Relaxed surfaces of VGaAl2 (I4/mmm)

Miller indices refer to the conventional cell with roughly a = 3.7 Å, c = 8.4 Å. A slab's termination, or an adsorbate's site, needn't be the most stable one. Unless it was free, the lattice is the bulk crystal's, which may come from another functional.

A (112) slab (8 Al, 4 Ga and 4 V atoms), relaxed in r2SCAN+rVV10:
16
Lattice="4.907 0 0 0 5.2595 0 0 0 21.2207" pbc="T T F"
Ga 1.421 0 7.058
Al 3.882 1.357 7.242
Al 3.882 3.903 7.242
V 1.351 2.63 7.411
V 4.893 0 9.464
Al 2.426 1.307 9.471
Ga 4.859 2.63 9.538
Al 2.426 3.953 9.471
Ga 3.545 0 11.683
Al 1.072 1.323 11.749
Al 1.072 3.936 11.749
V 3.512 2.63 11.756
V 2.147 0 13.809
Al 4.523 1.273 13.978
Al 4.523 3.987 13.978
Ga 2.076 2.63 14.163

A (112) slab with H added as an adsorbate (16 Al, 8 Ga, 1 H and 8 V atoms), relaxed in r2SCAN+rVV10 with the first 16 atoms held:
33
Lattice="4.907 5.2595 0 -4.907 5.2595 0 0 0 21.2207" pbc="T T F"
Ga -3.486 5.259 5.808
Ga 1.421 5.259 5.808
Al -1.025 1.357 5.992
Al -1.025 3.903 5.992
Al -1.025 6.616 5.992
Al -1.025 9.162 5.992
V 1.351 2.63 6.161
V 1.351 7.889 6.161
Al -2.481 3.953 8.221
Al 2.426 3.953 8.221
V -0.014 5.259 8.214
V 4.893 5.259 8.214
Al -2.481 6.566 8.221
Al 2.426 6.566 8.221
Ga -0.048 2.63 8.288
Ga -0.048 7.889 8.288
Ga -1.382 5.26 10.431
Ga 3.538 5.26 10.435
Al 1.056 1.325 10.497
V -1.4 2.639 10.539
Al 1.078 3.934 10.47
Al 1.05 6.566 10.476
V -1.4 7.883 10.51
Al 1.059 9.195 10.493
V 2.119 5.241 12.544
V -2.74 5.216 12.593
Al -0.397 1.272 12.738
Al -0.334 3.985 12.682
Al -0.404 6.534 12.735
Al -0.413 9.248 12.729
Ga 1.958 7.842 12.843
Ga 2.08 2.599 12.933
H -1.839 4.245 13.755

A (112) slab with H added as an adsorbate (16 Al, 8 Ga, 1 H and 8 V atoms), relaxed in r2SCAN+rVV10 with the first 16 atoms held:
33
Lattice="4.907 5.2595 0 -4.907 5.2595 0 0 0 21.2207" pbc="T T F"
Ga -3.486 5.259 5.808
Ga 1.421 5.259 5.808
Al -1.025 1.357 5.992
Al -1.025 3.903 5.992
Al -1.025 6.616 5.992
Al -1.025 9.162 5.992
V 1.351 2.63 6.161
V 1.351 7.889 6.161
Al -2.481 3.953 8.221
Al 2.426 3.953 8.221
V -0.014 5.259 8.214
V 4.893 5.259 8.214
Al -2.481 6.566 8.221
Al 2.426 6.566 8.221
Ga -0.048 2.63 8.288
Ga -0.048 7.889 8.288
Ga -1.352 5.259 10.431
Ga 3.54 5.259 10.439
Al 1.072 1.321 10.497
V -1.393 2.623 10.491
Al 1.066 3.931 10.509
Al 1.066 6.588 10.509
V -1.393 7.896 10.491
Al 1.072 9.198 10.497
V -2.726 5.259 12.552
V 2.144 5.259 12.578
Al -0.359 1.278 12.745
Al -0.359 9.241 12.745
Al -0.388 3.982 12.753
Al -0.388 6.537 12.753
Ga 2.12 2.612 12.921
Ga 2.12 7.907 12.921
H 0.823 5.259 13.692
